Relaxed structures from a DFT study of the etch step (*Si)2(*SiH)Si(OH) + H2O(g) → (*Si)(*SiH)Si(OH)2 + *SiH (H2O breaking the Si-Si back bond) on Si(100)-(2×1), with one OH and one H on each dimer, and every OH on the same side of the row

They can include metastable forms and reference structures, such as a clean host or a free molecule. Learned potentials proposed many of the starting structures, and made any amorphous part.

A slab (H24O4Si56), relaxed in r2SCAN+rVV10 with the first 32 atoms held:
84
Lattice="10.8715 0 0 0 10.8715 0 0 0 25" pbc="T T F"
H 0.806 0.806 6.005
H 6.239 0.804 6
H 1.912 1.912 6.005
H 7.35 1.914 6
H 3.524 3.524 6.005
H 8.957 3.522 6
H 4.63 4.63 6.005
H 10.068 4.632 6
H 0.804 6.239 6
H 6.242 6.242 6.005
H 7.348 7.348 6.005
H 1.914 7.35 6
H 3.522 8.957 6
H 8.959 8.959 6.005
H 4.632 10.068 6
H 10.066 10.066 6.005
Si 0 0 6.928
Si 5.436 0 6.928
Si 2.718 2.718 6.928
Si 8.154 2.718 6.928
Si 0 5.436 6.928
Si 5.436 5.436 6.928
Si 2.718 8.154 6.928
Si 8.154 8.154 6.928
Si 4.077 1.359 8.287
Si 9.513 1.359 8.287
Si 1.359 4.077 8.287
Si 6.795 4.077 8.287
Si 4.077 6.795 8.287
Si 9.513 6.795 8.287
Si 1.359 9.513 8.287
Si 6.795 9.513 8.287
Si 8.131 0.023 9.644
Si 5.457 2.696 9.643
Si 10.849 2.741 9.643
Si 8.175 5.414 9.643
Si 2.695 5.459 9.644
Si 0.021 8.132 9.643
Si 5.413 8.176 9.644
Si 2.739 10.85 9.643
Si 1.357 1.358 10.922
Si 4.075 4.076 10.922
Si 6.793 6.794 10.922
Si 9.511 9.512 10.922
Si 6.795 1.36 11.079
Si 9.513 4.078 11.079
Si 1.359 6.796 11.079
Si 4.077 9.514 11.079
Si 2.727 2.706 12.241
Si 5.444 5.424 12.242
Si 8.162 8.142 12.241
Si 0.009 10.86 12.241
Si 8.158 2.716 12.476
Si 0.004 5.433 12.476
Si 2.722 8.151 12.477
Si 5.44 10.869 12.477
Si 9.583 1.279 13.72
Si 4.014 1.423 13.73
Si 1.43 3.997 13.719
Si 6.732 4.142 13.73
Si 4.148 6.715 13.72
Si 9.45 6.859 13.73
Si 6.866 9.433 13.719
Si 1.296 9.577 13.731
Si 2.218 0.502 14.941
Si 0.496 2.207 14.944
Si 4.936 3.22 14.94
Si 3.214 4.924 14.944
Si 7.654 5.938 14.941
Si 5.932 7.643 14.944
Si 10.371 8.656 14.941
Si 8.65 10.361 14.944
H 2.582 0.137 16.344
H 5.299 2.855 16.344
H 8.017 5.573 16.344
H 10.735 8.291 16.344
O 10.838 2.593 16.475
O 2.682 5.307 16.476
O 5.404 8.028 16.477
O 8.121 10.746 16.476
H 8.66 0.507 16.961
H 0.512 3.217 16.964
H 3.229 5.928 16.968
H 5.947 8.656 16.963

A slab (H26O5Si56), relaxed in r2SCAN+rVV10 with the first 32 atoms held:
87
Lattice="10.8715 0 0 0 10.8715 0 0 0 25" pbc="T T F"
H 0.806 0.806 6.005
H 6.239 0.804 6
H 1.912 1.912 6.005
H 7.35 1.914 6
H 3.524 3.524 6.005
H 8.957 3.522 6
H 4.63 4.63 6.005
H 10.068 4.632 6
H 0.804 6.239 6
H 6.242 6.242 6.005
H 7.348 7.348 6.005
H 1.914 7.35 6
H 3.522 8.957 6
H 8.959 8.959 6.005
H 4.632 10.068 6
H 10.066 10.066 6.005
Si 0 0 6.928
Si 5.436 0 6.928
Si 2.718 2.718 6.928
Si 8.154 2.718 6.928
Si 0 5.436 6.928
Si 5.436 5.436 6.928
Si 2.718 8.154 6.928
Si 8.154 8.154 6.928
Si 4.077 1.359 8.287
Si 9.513 1.359 8.287
Si 1.359 4.077 8.287
Si 6.795 4.077 8.287
Si 4.077 6.795 8.287
Si 9.513 6.795 8.287
Si 1.359 9.513 8.287
Si 6.795 9.513 8.287
Si 8.13 0.022 9.644
Si 5.454 2.692 9.643
Si 10.85 2.741 9.645
Si 8.181 5.416 9.642
Si 2.695 5.457 9.644
Si 0.018 8.128 9.643
Si 5.413 8.178 9.643
Si 2.741 10.856 9.643
Si 1.363 1.366 10.926
Si 4.068 4.068 10.922
Si 6.802 6.8 10.916
Si 9.507 9.507 10.921
Si 6.789 1.357 11.081
Si 9.515 4.079 11.081
Si 1.355 6.792 11.078
Si 4.08 9.522 11.078
Si 5.463 5.41 12.214
Si 0.018 10.85 12.226
Si 2.712 2.722 12.266
Si 8.149 8.156 12.255
Si 5.435 0.003 12.492
Si 8.159 2.71 12.469
Si 0.008 5.428 12.487
Si 2.719 8.158 12.46
Si 9.597 1.273 13.684
Si 4.001 1.43 13.745
Si 6.733 4.133 13.727
Si 4.162 6.713 13.657
Si 9.448 6.863 13.725
Si 1.302 9.579 13.73
Si 1.414 4 13.773
Si 6.859 9.444 13.757
Si 4.933 3.228 14.949
Si 3.24 4.96 14.921
Si 7.651 5.936 14.931
Si 5.912 7.622 14.932
Si 10.37 8.663 14.934
Si 8.663 10.387 14.948
Si 2.206 0.504 14.959
Si 0.466 2.191 14.984
H 8.014 5.577 16.339
H 10.736 8.284 16.337
H 2.583 0.117 16.351
H 5.3 2.881 16.354
O 10.797 2.508 16.502
O 2.802 5.502 16.451
O 5.298 7.914 16.457
O 8.201 10.83 16.481
H 10.46 5.752 16.702
H 10.836 3.452 16.79
H 3.392 6.169 16.825
H 8.761 0.619 16.904
H 1.071 5.374 16.958
H 5.836 8.447 17.05
O 0.15 5.1 17.133

A slab (H26O5Si56), relaxed in r2SCAN+rVV10 with the first 32 atoms held:
87
Lattice="10.8715 0 0 0 10.8715 0 0 0 25" pbc="T T F"
H 0.806 0.806 6.005
H 6.239 0.804 6
H 1.912 1.912 6.005
H 7.35 1.914 6
H 3.524 3.524 6.005
H 8.957 3.522 6
H 4.63 4.63 6.005
H 10.068 4.632 6
H 0.804 6.239 6
H 6.242 6.242 6.005
H 7.348 7.348 6.005
H 1.914 7.35 6
H 3.522 8.957 6
H 8.959 8.959 6.005
H 4.632 10.068 6
H 10.066 10.066 6.005
Si 0 0 6.928
Si 5.436 0 6.928
Si 2.718 2.718 6.928
Si 8.154 2.718 6.928
Si 0 5.436 6.928
Si 5.436 5.436 6.928
Si 2.718 8.154 6.928
Si 8.154 8.154 6.928
Si 4.077 1.359 8.287
Si 9.513 1.359 8.287
Si 1.359 4.077 8.287
Si 6.795 4.077 8.287
Si 4.077 6.795 8.287
Si 9.513 6.795 8.287
Si 1.359 9.513 8.287
Si 6.795 9.513 8.287
Si 8.13 0.021 9.644
Si 5.453 2.692 9.643
Si 10.85 2.742 9.644
Si 8.181 5.417 9.643
Si 2.694 5.457 9.643
Si 0.017 8.128 9.643
Si 5.414 8.178 9.643
Si 2.742 10.857 9.644
Si 1.364 1.368 10.926
Si 4.066 4.067 10.923
Si 6.803 6.802 10.918
Si 9.505 9.506 10.922
Si 6.791 1.356 11.078
Si 9.519 4.082 11.081
Si 1.353 6.789 11.079
Si 4.081 9.52 11.077
Si 5.463 5.408 12.212
Si 0.021 10.849 12.221
Si 2.708 2.725 12.271
Si 8.15 8.155 12.263
Si 8.159 2.713 12.463
Si 0.007 5.43 12.497
Si 2.717 8.155 12.457
Si 5.44 10.869 12.489
Si 9.591 1.269 13.673
Si 4.007 1.424 13.734
Si 6.739 4.137 13.723
Si 4.161 6.713 13.653
Si 9.448 6.865 13.736
Si 1.298 9.572 13.727
Si 1.411 4 13.789
Si 6.859 9.445 13.768
Si 2.214 0.498 14.94
Si 4.938 3.222 14.932
Si 3.253 4.956 14.919
Si 7.653 5.934 14.94
Si 5.911 7.614 14.932
Si 10.372 8.661 14.943
Si 0.458 2.169 14.973
Si 8.671 10.389 14.951
H 2.584 0.123 16.341
H 5.293 2.877 16.345
H 8 5.569 16.346
H 10.745 8.297 16.344
O 10.735 2.424 16.489
O 2.897 5.473 16.482
O 5.276 7.893 16.455
O 8.238 10.866 16.482
H 3.439 6.212 16.788
H 8.804 0.678 16.861
H 0.529 2.774 17.126
H 5.82 8.401 17.064
H 2.269 4.196 17.569
O 1.88 3.404 17.989
H 2.616 2.808 18.151

A slab (H26O5Si56), relaxed in r2SCAN+rVV10 with the first 32 atoms held:
87
Lattice="10.8715 0 0 0 10.8715 0 0 0 25" pbc="T T F"
H 0.806 0.806 6.005
H 6.239 0.804 6
H 1.912 1.912 6.005
H 7.35 1.914 6
H 3.524 3.524 6.005
H 8.957 3.522 6
H 4.63 4.63 6.005
H 10.068 4.632 6
H 0.804 6.239 6
H 6.242 6.242 6.005
H 7.348 7.348 6.005
H 1.914 7.35 6
H 3.522 8.957 6
H 8.959 8.959 6.005
H 4.632 10.068 6
H 10.066 10.066 6.005
Si 0 0 6.928
Si 5.436 0 6.928
Si 2.718 2.718 6.928
Si 8.154 2.718 6.928
Si 0 5.436 6.928
Si 5.436 5.436 6.928
Si 2.718 8.154 6.928
Si 8.154 8.154 6.928
Si 4.077 1.359 8.287
Si 9.513 1.359 8.287
Si 1.359 4.077 8.287
Si 6.795 4.077 8.287
Si 4.077 6.795 8.287
Si 9.513 6.795 8.287
Si 1.359 9.513 8.287
Si 6.795 9.513 8.287
Si 8.131 0.024 9.642
Si 5.452 2.702 9.644
Si 10.85 2.741 9.645
Si 8.177 5.413 9.642
Si 2.695 5.458 9.646
Si 0.027 8.128 9.641
Si 5.412 8.175 9.644
Si 2.738 10.85 9.644
Si 1.36 1.362 10.925
Si 4.073 4.08 10.932
Si 6.792 6.79 10.919
Si 9.519 9.513 10.91
Si 6.791 1.364 11.072
Si 9.516 4.081 11.081
Si 1.361 6.793 11.085
Si 4.069 9.507 11.079
Si 8.173 8.14 12.222
Si 0.011 10.857 12.237
Si 2.717 2.717 12.254
Si 5.439 5.436 12.251
Si 5.432 0 12.461
Si 8.154 2.718 12.47
Si 0.012 5.428 12.487
Si 2.723 8.144 12.491
Si 9.587 1.287 13.704
Si 4.012 1.421 13.728
Si 6.727 4.141 13.728
Si 9.448 6.859 13.726
Si 6.875 9.442 13.68
Si 1.293 9.575 13.736
Si 1.441 4.01 13.754
Si 4.142 6.711 13.75
Si 2.206 0.509 14.934
Si 4.941 3.207 14.947
Si 7.656 5.937 14.939
Si 5.958 7.659 14.912
Si 10.362 8.658 14.941
Si 8.657 10.362 14.922
Si 0.491 2.219 14.951
Si 3.235 4.919 15.011
H 2.569 0.147 16.343
H 5.338 2.811 16.335
H 8.017 5.589 16.346
H 10.703 8.307 16.355
O 0.053 2.69 16.48
O 5.493 8.143 16.457
O 8.258 10.72 16.512
H 7.629 0.568 16.622
O 2.883 5.289 16.566
O 2.76 7.985 16.57
H 2.704 6.236 16.733
H 3.693 8.236 16.7
H 2.223 8.699 16.923
H 10.464 2.033 17.01
H 6.166 8.611 16.962

A slab (H26O5Si56), relaxed in r2SCAN+rVV10 with the first 32 atoms held:
87
Lattice="10.8715 0 0 0 10.8715 0 0 0 25" pbc="T T F"
H 0.806 0.806 6.005
H 6.239 0.804 6
H 1.912 1.912 6.005
H 7.35 1.914 6
H 3.524 3.524 6.005
H 8.957 3.522 6
H 4.63 4.63 6.005
H 10.068 4.632 6
H 0.804 6.239 6
H 6.242 6.242 6.005
H 7.348 7.348 6.005
H 1.914 7.35 6
H 3.522 8.957 6
H 8.959 8.959 6.005
H 4.632 10.068 6
H 10.066 10.066 6.005
Si 0 0 6.928
Si 5.436 0 6.928
Si 2.718 2.718 6.928
Si 8.154 2.718 6.928
Si 0 5.436 6.928
Si 5.436 5.436 6.928
Si 2.718 8.154 6.928
Si 8.154 8.154 6.928
Si 4.077 1.359 8.287
Si 9.513 1.359 8.287
Si 1.359 4.077 8.287
Si 6.795 4.077 8.287
Si 4.077 6.795 8.287
Si 9.513 6.795 8.287
Si 1.359 9.513 8.287
Si 6.795 9.513 8.287
Si 8.131 0.024 9.642
Si 5.452 2.702 9.644
Si 10.85 2.741 9.645
Si 8.177 5.412 9.642
Si 2.696 5.458 9.646
Si 0.027 8.128 9.641
Si 5.413 8.176 9.644
Si 2.738 10.851 9.644
Si 1.36 1.362 10.926
Si 4.072 4.08 10.932
Si 6.792 6.79 10.919
Si 9.519 9.513 10.91
Si 6.792 1.365 11.072
Si 9.516 4.08 11.081
Si 1.361 6.793 11.084
Si 4.07 9.508 11.078
Si 8.174 8.14 12.221
Si 0.01 10.857 12.238
Si 2.716 2.717 12.255
Si 5.439 5.436 12.252
Si 5.432 0.001 12.46
Si 8.154 2.718 12.471
Si 0.011 5.428 12.487
Si 2.724 8.144 12.487
Si 9.587 1.286 13.707
Si 4.012 1.421 13.729
Si 6.727 4.141 13.729
Si 4.142 6.712 13.749
Si 9.448 6.859 13.726
Si 6.876 9.443 13.678
Si 1.294 9.574 13.736
Si 1.44 4.01 13.755
Si 2.207 0.506 14.935
Si 4.94 3.208 14.947
Si 7.655 5.938 14.939
Si 5.958 7.661 14.911
Si 10.363 8.657 14.943
Si 8.658 10.36 14.922
Si 0.494 2.217 14.952
Si 3.234 4.921 15.01
H 2.569 0.144 16.344
H 5.338 2.812 16.335
H 8.016 5.589 16.346
H 10.703 8.306 16.356
O 0.06 2.686 16.484
O 5.5 8.148 16.458
O 8.256 10.713 16.512
H 7.641 0.573 16.624
O 2.879 5.288 16.565
O 2.769 7.982 16.627
H 2.712 6.236 16.744
H 3.706 8.228 16.737
H 10.486 2.024 17.019
H 6.174 8.621 16.957
H 2.245 8.679 17.03

A slab (H26O5Si56), relaxed in r2SCAN+rVV10 with the first 32 atoms held:
87
Lattice="10.8715 0 0 0 10.8715 0 0 0 25" pbc="T T F"
H 0.806 0.806 6.005
H 6.239 0.804 6
H 1.912 1.912 6.005
H 7.35 1.914 6
H 3.524 3.524 6.005
H 8.957 3.522 6
H 4.63 4.63 6.005
H 10.068 4.632 6
H 0.804 6.239 6
H 6.242 6.242 6.005
H 7.348 7.348 6.005
H 1.914 7.35 6
H 3.522 8.957 6
H 8.959 8.959 6.005
H 4.632 10.068 6
H 10.066 10.066 6.005
Si 0 0 6.928
Si 5.436 0 6.928
Si 2.718 2.718 6.928
Si 8.154 2.718 6.928
Si 0 5.436 6.928
Si 5.436 5.436 6.928
Si 2.718 8.154 6.928
Si 8.154 8.154 6.928
Si 4.077 1.359 8.287
Si 9.513 1.359 8.287
Si 1.359 4.077 8.287
Si 6.795 4.077 8.287
Si 4.077 6.795 8.287
Si 9.513 6.795 8.287
Si 1.359 9.513 8.287
Si 6.795 9.513 8.287
Si 2.732 0.011 9.635
Si 8.126 0.023 9.641
Si 5.444 2.692 9.643
Si 2.692 5.453 9.643
Si 0.017 8.116 9.641
Si 5.42 8.172 9.637
Si 10.853 2.743 9.655
Si 8.198 5.411 9.653
Si 4.045 4.053 10.928
Si 6.808 6.792 10.919
Si 9.499 9.494 10.906
Si 1.373 1.388 10.953
Si 4.09 9.553 11.028
Si 6.785 1.362 11.074
Si 9.544 4.086 11.116
Si 1.352 6.776 11.082
Si 5.45 5.392 12.193
Si 0.009 10.84 12.194
Si 2.716 2.737 12.337
Si 8.155 8.145 12.265
Si 2.709 8.215 12.374
Si 8.135 2.727 12.464
Si 5.44 10.862 12.478
Si 0.054 5.416 12.568
Si 4.19 6.82 13.521
Si 9.54 1.23 13.627
Si 6.692 4.136 13.739
Si 9.445 6.853 13.746
Si 1.283 9.559 13.693
Si 4.011 1.383 13.754
Si 6.859 9.444 13.764
Si 1.432 3.955 13.923
H 3.28 5.932 14.301
Si 2.187 0.453 14.931
Si 0.396 2.081 14.926
Si 7.633 5.933 14.937
Si 5.902 7.62 14.901
Si 10.371 8.653 14.935
Si 8.669 10.375 14.947
Si 5.027 3.074 15.033
Si 3.045 4.253 15.73
H 2.527 0.049 16.328
H 5.627 2.528 16.293
H 10.764 8.302 16.333
H 7.962 5.581 16.352
O 5.183 7.842 16.397
O 8.282 0.021 16.475
O 10.626 2.298 16.451
H 3.821 6.306 16.495
O 3.238 5.563 16.699
H 8.857 0.727 16.8
O 2.385 3.193 16.855
H 0.43 2.659 17.043
H 5.721 8.197 17.11
H 2.811 3.26 17.717

A slab (H26O5Si56), relaxed in r2SCAN+rVV10 with the first 32 atoms held:
87
Lattice="10.8715 0 0 0 10.8715 0 0 0 25" pbc="T T F"
H 0.806 0.806 6.005
H 6.239 0.804 6
H 1.912 1.912 6.005
H 7.35 1.914 6
H 3.524 3.524 6.005
H 8.957 3.522 6
H 4.63 4.63 6.005
H 10.068 4.632 6
H 0.804 6.239 6
H 6.242 6.242 6.005
H 7.348 7.348 6.005
H 1.914 7.35 6
H 3.522 8.957 6
H 8.959 8.959 6.005
H 4.632 10.068 6
H 10.066 10.066 6.005
Si 0 0 6.928
Si 5.436 0 6.928
Si 2.718 2.718 6.928
Si 8.154 2.718 6.928
Si 0 5.436 6.928
Si 5.436 5.436 6.928
Si 2.718 8.154 6.928
Si 8.154 8.154 6.928
Si 4.077 1.359 8.287
Si 9.513 1.359 8.287
Si 1.359 4.077 8.287
Si 6.795 4.077 8.287
Si 4.077 6.795 8.287
Si 9.513 6.795 8.287
Si 1.359 9.513 8.287
Si 6.795 9.513 8.287
Si 8.131 0.028 9.641
Si 5.462 2.709 9.643
Si 10.853 2.733 9.637
Si 8.144 5.422 9.636
Si 2.7 5.462 9.642
Si 0.036 8.138 9.642
Si 5.411 8.172 9.656
Si 2.744 10.826 9.651
Si 1.36 1.341 10.914
Si 4.094 4.101 10.925
Si 9.529 9.527 10.91
Si 9.475 4.066 11.029
Si 6.763 6.78 10.955
Si 6.795 1.37 11.075
Si 1.375 6.801 11.082
Si 4.071 9.484 11.116
Si 2.75 2.7 12.19
Si 8.182 8.145 12.2
Si 5.414 5.427 12.331
Si 0.01 10.87 12.265
Si 10.817 5.439 12.379
Si 5.426 0.028 12.467
Si 8.169 2.714 12.478
Si 2.736 8.102 12.561
Si 1.338 3.962 13.533
Si 6.92 9.49 13.635
Si 4.013 1.469 13.738
Si 9.468 6.871 13.692
Si 1.311 9.59 13.746
Si 9.598 1.307 13.766
Si 6.772 4.14 13.753
Si 4.183 6.706 13.909
H 2.271 4.889 14.232
Si 2.223 0.531 14.944
Si 0.532 2.263 14.941
Si 7.701 5.965 14.929
Si 6.052 7.738 14.893
Si 10.384 8.655 14.929
Si 8.661 10.354 14.932
Si 5.087 3.124 15.04
Si 3.916 5.103 15.738
H 2.593 0.179 16.348
H 5.635 2.511 16.289
H 8.086 5.638 16.333
H 10.721 8.27 16.334
O 0.167 2.817 16.46
O 2.461 4.834 16.532
O 5.659 8.213 16.46
O 8.025 10.62 16.455
H 0.785 3.514 16.727
H 6.24 8.886 16.835
O 4.879 5.633 16.968
H 5.134 6.57 17.036
H 8.544 0.288 17.058
H 2.568 5.134 17.442

A slab (H26O5Si56), relaxed in r2SCAN+rVV10 with the first 32 atoms held:
87
Lattice="10.8715 0 0 0 10.8715 0 0 0 25" pbc="T T F"
H 0.806 0.806 6.005
H 6.239 0.804 6
H 1.912 1.912 6.005
H 7.35 1.914 6
H 3.524 3.524 6.005
H 8.957 3.522 6
H 4.63 4.63 6.005
H 10.068 4.632 6
H 0.804 6.239 6
H 6.242 6.242 6.005
H 7.348 7.348 6.005
H 1.914 7.35 6
H 3.522 8.957 6
H 8.959 8.959 6.005
H 4.632 10.068 6
H 10.066 10.066 6.005
Si 0 0 6.928
Si 5.436 0 6.928
Si 2.718 2.718 6.928
Si 8.154 2.718 6.928
Si 0 5.436 6.928
Si 5.436 5.436 6.928
Si 2.718 8.154 6.928
Si 8.154 8.154 6.928
Si 4.077 1.359 8.287
Si 9.513 1.359 8.287
Si 1.359 4.077 8.287
Si 6.795 4.077 8.287
Si 4.077 6.795 8.287
Si 9.513 6.795 8.287
Si 1.359 9.513 8.287
Si 6.795 9.513 8.287
Si 2.735 0.007 9.636
Si 8.127 0.022 9.643
Si 5.445 2.69 9.643
Si 8.198 5.413 9.65
Si 2.691 5.454 9.642
Si 0.013 8.119 9.643
Si 5.42 8.173 9.638
Si 10.853 2.743 9.654
Si 1.372 1.384 10.947
Si 4.051 4.059 10.923
Si 6.818 6.8 10.915
Si 9.496 9.495 10.915
Si 4.089 9.548 11.037
Si 6.784 1.357 11.077
Si 9.54 4.085 11.112
Si 1.35 6.779 11.081
Si 5.461 5.401 12.18
Si 0.012 10.841 12.199
Si 2.714 2.74 12.322
Si 8.147 8.153 12.279
Si 2.713 8.202 12.385
Si 8.137 2.722 12.463
Si 5.445 10.853 12.487
Si 0.041 5.427 12.558
Si 4.204 6.808 13.525
Si 9.537 1.224 13.631
Si 4.008 1.387 13.741
Si 6.709 4.152 13.727
Si 1.28 9.55 13.698
Si 9.435 6.855 13.755
Si 6.844 9.43 13.796
Si 1.41 3.954 13.894
H 3.292 5.851 14.221
Si 2.183 0.459 14.917
Si 0.394 2.088 14.922
Si 10.364 8.654 14.944
Si 5.03 3.092 15.001
Si 7.625 5.939 14.955
Si 5.878 7.618 14.959
Si 8.66 10.379 14.962
Si 3.041 4.267 15.653
H 2.533 0.092 16.326
H 5.578 2.564 16.293
H 10.767 8.3 16.339
H 7.977 5.549 16.353
O 8.303 0.062 16.48
O 10.649 2.319 16.457
O 3.191 5.699 16.512
O 5.27 7.94 16.462
H 4.55 7.332 16.686
H 8.892 0.763 16.788
O 2.447 3.258 16.877
H 0.452 2.674 17.052
H 3.048 2.575 17.19
H 2.876 5.567 17.413

A slab (H26O5Si56), relaxed in r2SCAN+rVV10 with the first 32 atoms held:
87
Lattice="10.8715 0 0 0 10.8715 0 0 0 25" pbc="T T F"
H 0.806 0.806 6.006
H 6.239 0.804 6
H 1.912 1.912 6.006
H 7.35 1.914 6
H 3.524 3.524 6.006
H 8.957 3.522 6
H 4.63 4.63 6.006
H 10.068 4.632 6
H 0.804 6.239 6
H 6.242 6.242 6.006
H 7.348 7.348 6.006
H 1.914 7.35 6
H 3.522 8.957 6
H 8.959 8.959 6.006
H 4.632 10.068 6
H 10.066 10.066 6.006
Si 0 0 6.928
Si 5.436 0 6.928
Si 2.718 2.718 6.928
Si 8.154 2.718 6.928
Si 0 5.436 6.928
Si 5.436 5.436 6.928
Si 2.718 8.154 6.928
Si 8.154 8.154 6.928
Si 4.077 1.359 8.287
Si 9.513 1.359 8.287
Si 1.359 4.077 8.287
Si 6.795 4.077 8.287
Si 4.077 6.795 8.287
Si 9.513 6.795 8.287
Si 1.359 9.513 8.287
Si 6.795 9.513 8.287
Si 2.732 0.011 9.635
Si 8.126 0.023 9.642
Si 5.444 2.693 9.643
Si 2.692 5.453 9.643
Si 0.017 8.116 9.641
Si 5.42 8.172 9.637
Si 10.853 2.743 9.656
Si 8.198 5.411 9.653
Si 4.045 4.053 10.928
Si 6.808 6.792 10.919
Si 9.499 9.495 10.906
Si 1.372 1.388 10.953
Si 4.09 9.553 11.028
Si 6.786 1.363 11.074
Si 9.545 4.087 11.117
Si 1.352 6.776 11.083
Si 5.45 5.392 12.194
Si 0.008 10.841 12.196
Si 2.716 2.736 12.337
Si 8.156 8.144 12.263
Si 2.71 8.215 12.374
Si 8.135 2.727 12.464
Si 5.44 10.862 12.476
Si 0.055 5.416 12.569
Si 4.19 6.821 13.522
Si 9.54 1.23 13.629
Si 6.694 4.138 13.739
Si 9.445 6.853 13.746
Si 1.283 9.56 13.693
Si 4.012 1.383 13.754
Si 6.86 9.444 13.76
Si 1.432 3.955 13.923
H 3.278 5.933 14.302
Si 2.187 0.454 14.931
Si 0.396 2.081 14.927
Si 7.633 5.934 14.938
Si 5.903 7.623 14.902
Si 10.371 8.653 14.935
Si 8.667 10.373 14.945
Si 5.03 3.074 15.032
Si 3.047 4.25 15.729
H 2.527 0.049 16.328
H 5.627 2.527 16.292
H 10.764 8.302 16.333
H 7.962 5.581 16.353
O 5.187 7.854 16.396
O 8.273 0.014 16.473
O 10.626 2.3 16.453
H 3.816 6.305 16.495
O 3.238 5.559 16.7
H 8.846 0.718 16.805
O 2.39 3.183 16.849
H 0.43 2.66 17.045
H 5.717 8.242 17.098
H 2.837 3.218 17.701
